Relaxed surfaces of KIBe6Br12 (R-3)

Miller indices refer to the conventional cell with roughly a = 16.5 Å, c = 7.1 Å. A slab's termination, or an adsorbate's site, needn't be the most stable one. Unless it was free, the lattice is the bulk crystal's, which may come from another functional.

A (4-3-11) slab (36 Be, 72 Br, 6 I and 6 K atoms), relaxed in HSE06+D4 with the first 81 atoms held:
120
Lattice="15.2646 0 0 1.5413 21.2318 0 0 0 25.9518" pbc="T T F"
I 14.271 1.906 5.276
Br 7.741 7.854 6.482
Br 9.755 18.351 6.471
Br 7.953 4.398 6.8
Br 8.795 14.995 6.82
Br 11.917 12.614 7.124
Be 13.121 2.472 7.163
Br 10.97 6.465 7.403
Br 11.133 2.334 7.469
Br 6.555 0.224 7.584
Be 8.969 6.201 7.636
Be 8.22 9.517 7.559
Br 6.946 11.193 7.643
K 0.792 0.207 7.73
Br 1.317 7.675 7.683
Br 2.078 18.262 7.688
Be 9.586 19.999 7.729
Be 9.96 16.527 7.808
Br 12.153 16.167 7.915
Be 12.908 14.137 7.957
K 1.185 10.797 8.105
Br 14.948 13.862 8.693
Br 14.47 3.01 8.823
Be 7.269 4.441 8.838
Br 9.772 9.79 8.939
Be 8.036 14.992 8.875
Br 5.093 4.419 8.984
Br 5.876 15.031 8.963
Br 10.807 20.391 9.352
Be 8.204 11.256 9.472
Be 7.559 0.61 9.554
Be 2.198 7.528 9.603
Br 4.342 7.929 9.583
Be 2.969 18.144 9.603
Br 5.112 18.545 9.583
Br 8.178 6.16 9.753
Br 8.949 16.776 9.753
Br 8.23 2.62 9.883
Br 9.001 13.236 9.883
I 2.801 1.408 9.994
I 3.572 12.024 9.994
Br 12.637 0.196 10.105
Br 13.407 10.811 10.105
Br 13.459 7.271 10.234
Br 14.23 17.887 10.234
Br 2.031 5.502 10.405
Be 4.174 5.903 10.385
Br 2.802 16.118 10.405
Be 4.945 16.519 10.385
Be 13.448 2.18 10.569
Be 14.218 12.796 10.569
Br 1.277 9.006 10.999
Br 6.957 10.344 11.043
Br 2.048 19.622 10.999
Br 7.727 20.959 11.043
Br 11.777 3.488 11.092
Be 14.352 9.057 11.11
Br 12.548 14.104 11.092
Be 15.123 19.673 11.11
K 5.602 2.815 11.726
K 6.373 13.431 11.726
Be 12.887 7.189 12.342
Be 13.657 17.805 12.342
Br 14.691 2.143 12.36
Br 5.018 5.903 12.409
Br 15.462 12.759 12.36
Br 5.789 16.519 12.409
Br 10.697 7.241 12.453
Br 11.468 17.857 12.453
Be 13.021 3.451 12.883
Be 13.791 14.067 12.883
Br 9.173 0.129 13.047
Br 9.944 10.745 13.047
Be 7.8 10.343 13.067
Be 8.571 20.959 13.067
Br 13.78 8.976 13.217
Br 14.551 19.592 13.217
Br 13.832 5.435 13.347
Br 14.603 16.051 13.347
I 8.403 4.223 13.458
I 9.174 14.839 13.458
Br 2.916 3.131 13.529
Br 3.768 13.751 13.625
Br 3.653 10.231 13.802
Br 4.163 20.885 13.786
Br 7.687 8.357 13.88
Be 9.906 8.722 13.921
Be 4.424 15.753 13.93
Br 8.466 18.976 13.89
Be 10.697 19.325 13.917
Be 3.754 5.067 13.982
Br 2.715 17.183 14.103
Br 5.925 1.161 14.464
Br 2.231 6.563 14.521
Br 6.849 11.824 14.457
Be 3.753 1.342 14.571
Br 12.755 13.237 14.602
Br 12.223 2.418 14.719
Be 4.676 11.9 14.662
K 10.733 5.442 15.382
Be 14.195 2.183 15.582
Be 3.905 17.631 15.726
Br 14.877 0.16 15.792
Br 5.009 5.11 15.801
Br 10.774 8.576 15.81
K 11.067 15.995 15.821
Br 11.574 19.186 15.8
Be 3.344 21.1 15.775
Be 3.795 6.822 15.878
Be 3.011 10.138 15.934
Br 5.422 16.209 15.875
Br 16.051 13.934 16.011
Br 1.038 9.814 16.283
Be 14.07 13.735 16.279
Br 15.181 3.727 16.367
Br 3.045 1.402 16.646
Br 4.054 11.944 16.714
Br 4.332 8.474 16.938
Br 3.666 19.236 17.025
I 12.883 14.195 18.167

A (4-3-11) slab with CO added as an adsorbate (36 Be, 72 Br, 1 C, 6 I, 6 K and 1 O atoms), relaxed in HSE06+D4 with the first 81 atoms held:
122
Lattice="15.2646 0 0 1.5413 21.2318 0 0 0 25.9518" pbc="T T F"
I 14.271 1.906 5.276
Br 7.741 7.854 6.482
Br 9.755 18.351 6.471
Br 7.953 4.398 6.8
Br 8.795 14.995 6.82
Br 11.917 12.614 7.124
Be 13.121 2.472 7.163
Br 10.97 6.465 7.403
Br 11.133 2.334 7.469
Br 6.555 0.224 7.584
Be 8.969 6.201 7.636
Be 8.22 9.517 7.559
Br 6.946 11.193 7.643
K 0.792 0.207 7.73
Br 1.317 7.675 7.683
Br 2.078 18.262 7.688
Be 9.586 19.999 7.729
Be 9.96 16.527 7.808
Br 12.153 16.167 7.915
Be 12.908 14.137 7.957
K 1.185 10.797 8.105
Br 14.948 13.862 8.693
Br 14.47 3.01 8.823
Be 7.269 4.441 8.838
Br 9.772 9.79 8.939
Be 8.036 14.992 8.875
Br 5.093 4.419 8.984
Br 5.876 15.031 8.963
Br 10.807 20.391 9.352
Be 8.204 11.256 9.472
Be 7.559 0.61 9.554
Be 2.198 7.528 9.603
Br 4.342 7.929 9.583
Be 2.969 18.144 9.603
Br 5.112 18.545 9.583
Br 8.178 6.16 9.753
Br 8.949 16.776 9.753
Br 8.23 2.62 9.883
Br 9.001 13.236 9.883
I 2.801 1.408 9.994
I 3.572 12.024 9.994
Br 12.637 0.196 10.105
Br 13.407 10.811 10.105
Br 13.459 7.271 10.234
Br 14.23 17.887 10.234
Br 2.031 5.502 10.405
Be 4.174 5.903 10.385
Br 2.802 16.118 10.405
Be 4.945 16.519 10.385
Be 13.448 2.18 10.569
Be 14.218 12.796 10.569
Br 1.277 9.006 10.999
Br 6.957 10.344 11.043
Br 2.048 19.622 10.999
Br 7.727 20.959 11.043
Br 11.777 3.488 11.092
Be 14.352 9.057 11.11
Br 12.548 14.104 11.092
Be 15.123 19.673 11.11
K 5.602 2.815 11.726
K 6.373 13.431 11.726
Be 12.887 7.189 12.342
Be 13.657 17.805 12.342
Br 14.691 2.143 12.36
Br 5.018 5.903 12.409
Br 15.462 12.759 12.36
Br 5.789 16.519 12.409
Br 10.697 7.241 12.453
Br 11.468 17.857 12.453
Be 13.021 3.451 12.883
Be 13.791 14.067 12.883
Br 9.173 0.129 13.047
Br 9.944 10.745 13.047
Be 7.8 10.343 13.067
Be 8.571 20.959 13.067
Br 13.78 8.976 13.217
Br 14.551 19.592 13.217
Br 13.832 5.435 13.347
Br 14.603 16.051 13.347
I 8.403 4.223 13.458
I 9.174 14.839 13.458
Br 2.888 3.129 13.471
Br 3.756 13.802 13.668
Br 3.489 10.348 13.791
Br 4.149 20.887 13.786
Br 7.703 8.349 13.862
Be 9.906 8.722 13.917
Be 4.432 15.797 13.949
Br 8.471 18.977 13.896
Be 10.7 19.331 13.917
Be 3.704 5.089 13.969
Br 2.721 17.224 14.122
Br 2.193 6.598 14.366
Br 6.807 11.804 14.44
Br 5.907 1.16 14.453
Be 3.729 1.374 14.533
Br 12.72 13.242 14.586
Br 12.222 2.432 14.728
Be 4.627 11.93 14.663
K 10.709 5.449 15.378
Be 14.187 2.207 15.598
Be 3.918 17.682 15.738
Br 14.872 0.187 15.795
Br 10.78 8.581 15.808
K 11.076 16.025 15.788
Br 11.586 19.201 15.798
Be 3.342 21.128 15.773
Br 4.771 4.998 15.877
Br 5.445 16.272 15.881
Be 3.261 9.993 15.977
Br 16.043 13.659 15.993
Be 3.506 6.779 16.076
Be 14.054 13.685 16.256
Br 15.158 3.755 16.406
Br 4.794 8.426 16.454
Br 3.032 1.445 16.619
Br 1.403 9.388 16.661
Br 4.12 11.892 16.75
Br 3.664 19.278 17.044
C 2.429 6.578 17.528
I 12.928 14.294 18.14
O 1.825 6.341 18.437
